Relaxed structures from a DFT study of PH3 adsorbed on Mo(110), with half a layer of O in threefold hollows (2×1)

They can include metastable forms and reference structures, such as a clean host or a free molecule. Learned potentials proposed many of the starting structures, and made any amorphous part.

A slab (H3Mo64O8P), relaxed in r2SCAN+rVV10 with the first 32 atoms held:
76
Lattice="10.8912 0 0 -3.6304 10.2683 0 0 0 25" pbc="T T F"
Mo 0.908 1.284 5
Mo 3.63 1.284 5
Mo 6.353 1.284 5
Mo 9.076 1.284 5
Mo 0 3.851 5
Mo 2.723 3.851 5
Mo 5.446 3.851 5
Mo 8.168 3.851 5
Mo -0.908 6.418 5
Mo 1.815 6.418 5
Mo 4.538 6.418 5
Mo 7.261 6.418 5
Mo -1.815 8.985 5
Mo 0.908 8.985 5
Mo 3.63 8.985 5
Mo 6.353 8.985 5
Mo 0 0 7.223
Mo 2.723 0 7.223
Mo 5.446 0 7.223
Mo 8.168 0 7.223
Mo -0.908 2.567 7.223
Mo 1.815 2.567 7.223
Mo 4.538 2.567 7.223
Mo 7.261 2.567 7.223
Mo -1.815 5.134 7.223
Mo 0.908 5.134 7.223
Mo 3.63 5.134 7.223
Mo 6.353 5.134 7.223
Mo -2.723 7.701 7.223
Mo 0 7.701 7.223
Mo 2.723 7.701 7.223
Mo 5.446 7.701 7.223
Mo 3.612 1.297 9.433
Mo 9.054 1.298 9.429
Mo 2.711 3.865 9.437
Mo 8.148 3.863 9.427
Mo 1.812 6.424 9.441
Mo 7.244 6.433 9.423
Mo 0.886 9 9.427
Mo 6.337 9.013 9.421
Mo 0.903 1.292 9.481
Mo 6.341 1.291 9.489
Mo -0.01 3.856 9.48
Mo 5.428 3.87 9.495
Mo -0.913 6.424 9.48
Mo 4.548 6.436 9.468
Mo -1.822 8.992 9.482
Mo 3.623 8.995 9.482
Mo 5.33 0.074 11.636
Mo 10.776 0.076 11.63
Mo 9.86 2.644 11.625
Mo 4.423 2.652 11.645
Mo 8.949 5.217 11.629
Mo 2.612 7.785 11.614
Mo 8.064 7.78 11.62
Mo 1.816 2.525 11.687
Mo 7.271 2.531 11.699
Mo 0.885 5.098 11.673
Mo 6.363 5.104 11.689
Mo 0.014 7.668 11.696
Mo 5.458 7.662 11.672
Mo -0.891 10.235 11.699
Mo 4.551 10.233 11.701
Mo 3.481 5.16 11.753
O 1.293 0.9 12.812
O 6.737 0.903 12.817
O 0.388 3.461 12.813
O 5.858 3.471 12.831
O -0.509 6.04 12.817
O -1.423 8.611 12.812
O 4.026 8.602 12.807
O 5.064 6.095 12.861
P 2.957 4.992 14.19
H 1.844 4.337 14.753
H 4.003 4.402 14.932
H 2.883 6.224 14.878

A slab (H3Mo64O8P), relaxed in r2SCAN+rVV10 with the first 32 atoms held:
76
Lattice="10.8912 0 0 -3.6304 10.2683 0 0 0 25" pbc="T T F"
Mo 0.908 1.284 5
Mo 3.63 1.284 5
Mo 6.353 1.284 5
Mo 9.076 1.284 5
Mo 0 3.851 5
Mo 2.723 3.851 5
Mo 5.446 3.851 5
Mo 8.168 3.851 5
Mo -0.908 6.418 5
Mo 1.815 6.418 5
Mo 4.538 6.418 5
Mo 7.261 6.418 5
Mo -1.815 8.985 5
Mo 0.908 8.985 5
Mo 3.63 8.985 5
Mo 6.353 8.985 5
Mo 0 0 7.223
Mo 2.723 0 7.223
Mo 5.446 0 7.223
Mo 8.168 0 7.223
Mo -0.908 2.567 7.223
Mo 1.815 2.567 7.223
Mo 4.538 2.567 7.223
Mo 7.261 2.567 7.223
Mo -1.815 5.134 7.223
Mo 0.908 5.134 7.223
Mo 3.63 5.134 7.223
Mo 6.353 5.134 7.223
Mo -2.723 7.701 7.223
Mo 0 7.701 7.223
Mo 2.723 7.701 7.223
Mo 5.446 7.701 7.223
Mo 3.609 1.299 9.427
Mo 9.06 1.312 9.421
Mo 2.705 3.864 9.433
Mo 8.147 3.865 9.429
Mo 1.803 6.432 9.437
Mo 7.24 6.43 9.427
Mo 0.904 8.991 9.441
Mo 6.336 9.001 9.423
Mo 0.9 1.291 9.482
Mo 6.345 1.294 9.482
Mo -0.004 3.859 9.481
Mo 5.433 3.858 9.489
Mo -0.918 6.423 9.48
Mo 4.52 6.437 9.495
Mo -1.82 8.991 9.48
Mo 3.641 9.002 9.468
Mo 5.335 0.084 11.614
Mo 10.787 0.08 11.62
Mo 4.423 2.642 11.635
Mo 9.868 2.643 11.63
Mo 3.516 5.219 11.645
Mo 8.952 5.211 11.625
Mo 8.041 7.784 11.629
Mo 1.832 2.534 11.699
Mo 7.273 2.532 11.7
Mo 0.909 5.092 11.687
Mo 6.363 5.098 11.699
Mo -0.023 7.664 11.672
Mo 5.456 7.671 11.69
Mo -0.893 10.236 11.696
Mo 4.55 10.229 11.672
Mo 2.574 7.726 11.752
O 1.3 0.91 12.812
O 6.749 0.9 12.807
O 0.385 3.467 12.812
O 5.83 3.47 12.817
O -0.519 6.028 12.813
O 4.95 6.038 12.831
O -1.417 8.607 12.817
O 4.157 8.663 12.862
P 2.05 7.551 14.189
H 0.939 6.89 14.749
H 3.098 6.963 14.931
H 1.972 8.781 14.88

A slab (H3Mo64O8P), relaxed in rev-vdW-DF2 with the first 32 atoms held:
76
Lattice="10.9054 0 0 -3.6351 10.2817 0 0 0 25.0325" pbc="T T F"
Mo 0.909 1.286 5.006
Mo 3.635 1.286 5.006
Mo 6.361 1.286 5.006
Mo 9.088 1.286 5.006
Mo 0 3.856 5.006
Mo 2.727 3.856 5.006
Mo 5.453 3.856 5.006
Mo 8.179 3.856 5.006
Mo -0.909 6.426 5.006
Mo 1.817 6.426 5.006
Mo 4.544 6.426 5.006
Mo 7.27 6.426 5.006
Mo -1.817 8.997 5.006
Mo 0.909 8.997 5.006
Mo 3.635 8.997 5.006
Mo 6.361 8.997 5.006
Mo 0 0 7.232
Mo 2.727 0 7.232
Mo 5.453 0 7.232
Mo 8.179 0 7.232
Mo -0.909 2.57 7.232
Mo 1.817 2.57 7.232
Mo 4.544 2.57 7.232
Mo 7.27 2.57 7.232
Mo -1.817 5.141 7.232
Mo 0.909 5.141 7.232
Mo 3.635 5.141 7.232
Mo 6.361 5.141 7.232
Mo -2.727 7.711 7.232
Mo 0 7.711 7.232
Mo 2.727 7.711 7.232
Mo 5.453 7.711 7.232
Mo 3.615 1.299 9.444
Mo 9.064 1.3 9.44
Mo 2.713 3.873 9.448
Mo 8.156 3.869 9.438
Mo 7.251 6.443 9.435
Mo 0.886 9.013 9.438
Mo 6.343 9.026 9.432
Mo 0.904 1.294 9.492
Mo 6.347 1.293 9.502
Mo -0.012 3.861 9.49
Mo 5.434 3.876 9.505
Mo -0.915 6.432 9.493
Mo 1.813 6.433 9.452
Mo 4.551 6.442 9.481
Mo -1.826 9.004 9.495
Mo 3.626 9.007 9.493
Mo 10.786 0.083 11.645
Mo 9.869 2.656 11.641
Mo 8.956 5.23 11.645
Mo 2.614 7.8 11.629
Mo 8.07 7.8 11.635
Mo 5.333 0.081 11.652
Mo 1.81 2.536 11.697
Mo 7.273 2.541 11.709
Mo 4.425 2.663 11.659
Mo 0.879 5.109 11.683
Mo 6.362 5.117 11.699
Mo 0.008 7.684 11.706
Mo 5.456 7.68 11.682
Mo -0.899 10.256 11.709
Mo 4.548 10.255 11.71
Mo 3.48 5.17 11.771
O 1.299 0.905 12.836
O 6.751 0.908 12.841
O 0.391 3.471 12.839
O -0.508 6.051 12.84
O -1.42 8.625 12.835
O 4.034 8.618 12.83
O 5.87 3.479 12.854
O 5.069 6.111 12.883
P 2.978 4.967 14.222
H 1.888 4.254 14.786
H 2.845 6.197 14.924
H 4.057 4.418 14.968

A slab (H3Mo64O8P), relaxed in vdW-DF2 with the first 32 atoms held:
76
Lattice="11.1831 0 0 -3.7277 10.5435 0 0 0 25.67" pbc="T T F"
Mo 0.932 1.318 5.134
Mo 3.727 1.318 5.134
Mo 6.523 1.318 5.134
Mo 9.319 1.318 5.134
Mo 0 3.954 5.134
Mo 2.796 3.954 5.134
Mo 5.592 3.954 5.134
Mo 8.387 3.954 5.134
Mo -0.932 6.59 5.134
Mo 1.864 6.59 5.134
Mo 4.66 6.59 5.134
Mo 7.456 6.59 5.134
Mo -1.864 9.226 5.134
Mo 0.932 9.226 5.134
Mo 3.727 9.226 5.134
Mo 6.523 9.226 5.134
Mo 0 0 7.417
Mo 2.796 0 7.417
Mo 5.592 0 7.417
Mo 8.387 0 7.417
Mo -0.932 2.636 7.417
Mo 1.864 2.636 7.417
Mo 4.66 2.636 7.417
Mo 7.456 2.636 7.417
Mo -1.864 5.272 7.417
Mo 0.932 5.272 7.417
Mo 3.727 5.272 7.417
Mo 6.523 5.272 7.417
Mo -2.796 7.907 7.417
Mo 0 7.907 7.417
Mo 2.796 7.907 7.417
Mo 5.592 7.907 7.417
Mo 0.931 1.327 9.735
Mo 3.708 1.331 9.683
Mo 6.513 1.325 9.745
Mo 9.296 1.335 9.682
Mo -0.007 3.959 9.735
Mo 2.783 3.975 9.691
Mo 5.575 3.977 9.748
Mo 8.364 3.968 9.679
Mo -0.935 6.596 9.734
Mo 1.864 6.596 9.695
Mo 4.669 6.604 9.733
Mo 7.438 6.608 9.675
Mo -1.868 9.233 9.737
Mo 0.909 9.242 9.678
Mo 3.723 9.238 9.736
Mo 6.505 9.257 9.671
Mo 11.045 0.08 11.942
Mo 4.518 2.728 11.948
Mo 10.105 2.721 11.941
Mo 9.169 5.357 11.942
Mo 2.665 7.998 11.926
Mo 8.263 7.998 11.93
Mo 5.457 0.075 11.951
Mo 1.871 2.58 11.998
Mo 7.475 2.593 12.012
Mo 0.92 5.221 11.983
Mo 6.545 5.236 12
Mo 0.029 7.865 12.008
Mo 5.618 7.866 11.984
Mo -0.902 10.501 12.013
Mo 4.685 10.503 12.015
Mo 3.545 5.283 12.099
O 1.328 0.912 13.134
O 6.916 0.918 13.138
O 0.401 3.545 13.138
O 6.014 3.555 13.148
O -0.521 6.189 13.135
O -1.456 8.83 13.133
O 4.136 8.824 13.127
O 5.202 6.262 13.179
P 3.129 5.048 14.678
H 2.073 4.318 15.266
H 4.23 4.507 15.379
H 2.998 6.263 15.388

A slab (H3Mo64O8P), relaxed in RPBE with the first 32 atoms held:
76
Lattice="10.9969 0 0 -3.6656 10.3679 0 0 0 25.2425" pbc="T T F"
Mo 0.917 1.297 5.048
Mo 3.665 1.297 5.048
Mo 6.415 1.297 5.048
Mo 9.164 1.297 5.048
Mo 0 3.888 5.048
Mo 2.749 3.888 5.048
Mo 5.499 3.888 5.048
Mo 8.247 3.888 5.048
Mo -0.917 6.48 5.048
Mo 1.833 6.48 5.048
Mo 4.582 6.48 5.048
Mo 7.331 6.48 5.048
Mo -1.833 9.072 5.048
Mo 0.917 9.072 5.048
Mo 3.665 9.072 5.048
Mo 6.415 9.072 5.048
Mo 0 0 7.293
Mo 2.749 0 7.293
Mo 5.499 0 7.293
Mo 8.247 0 7.293
Mo -0.917 2.592 7.293
Mo 1.833 2.592 7.293
Mo 4.582 2.592 7.293
Mo 7.331 2.592 7.293
Mo -1.833 5.184 7.293
Mo 0.917 5.184 7.293
Mo 3.665 5.184 7.293
Mo 6.415 5.184 7.293
Mo -2.749 7.776 7.293
Mo 0 7.776 7.293
Mo 2.749 7.776 7.293
Mo 5.499 7.776 7.293
Mo 3.646 1.31 9.526
Mo 9.141 1.311 9.518
Mo 2.735 3.907 9.533
Mo 8.225 3.902 9.517
Mo 1.831 6.485 9.537
Mo 7.312 6.498 9.514
Mo 0.894 9.088 9.518
Mo 6.396 9.102 9.511
Mo 0.912 1.305 9.572
Mo 6.401 1.303 9.581
Mo -0.01 3.893 9.571
Mo 5.48 3.909 9.586
Mo -0.922 6.486 9.572
Mo 4.589 6.495 9.568
Mo -1.84 9.08 9.574
Mo 3.657 9.082 9.573
Mo 5.382 0.079 11.743
Mo 10.879 0.084 11.734
Mo 9.953 2.676 11.729
Mo 9.035 5.274 11.732
Mo 2.638 7.87 11.723
Mo 8.143 7.866 11.725
Mo 1.822 2.55 11.797
Mo 7.334 2.556 11.803
Mo 4.463 2.692 11.751
Mo 0.889 5.144 11.787
Mo 6.419 5.157 11.795
Mo 0.008 7.743 11.802
Mo 5.506 7.739 11.78
Mo -0.906 10.336 11.807
Mo 4.588 10.335 11.806
Mo 3.508 5.202 11.895
O 1.314 0.903 12.943
O 6.809 0.907 12.945
O 0.389 3.487 12.944
O -0.51 6.095 12.944
O -1.426 8.69 12.941
O 4.076 8.686 12.936
O 5.934 3.502 12.958
O 5.132 6.162 12.994
P 3.023 4.982 14.384
H 1.942 4.263 14.957
H 4.095 4.431 15.14
H 2.884 6.199 15.109
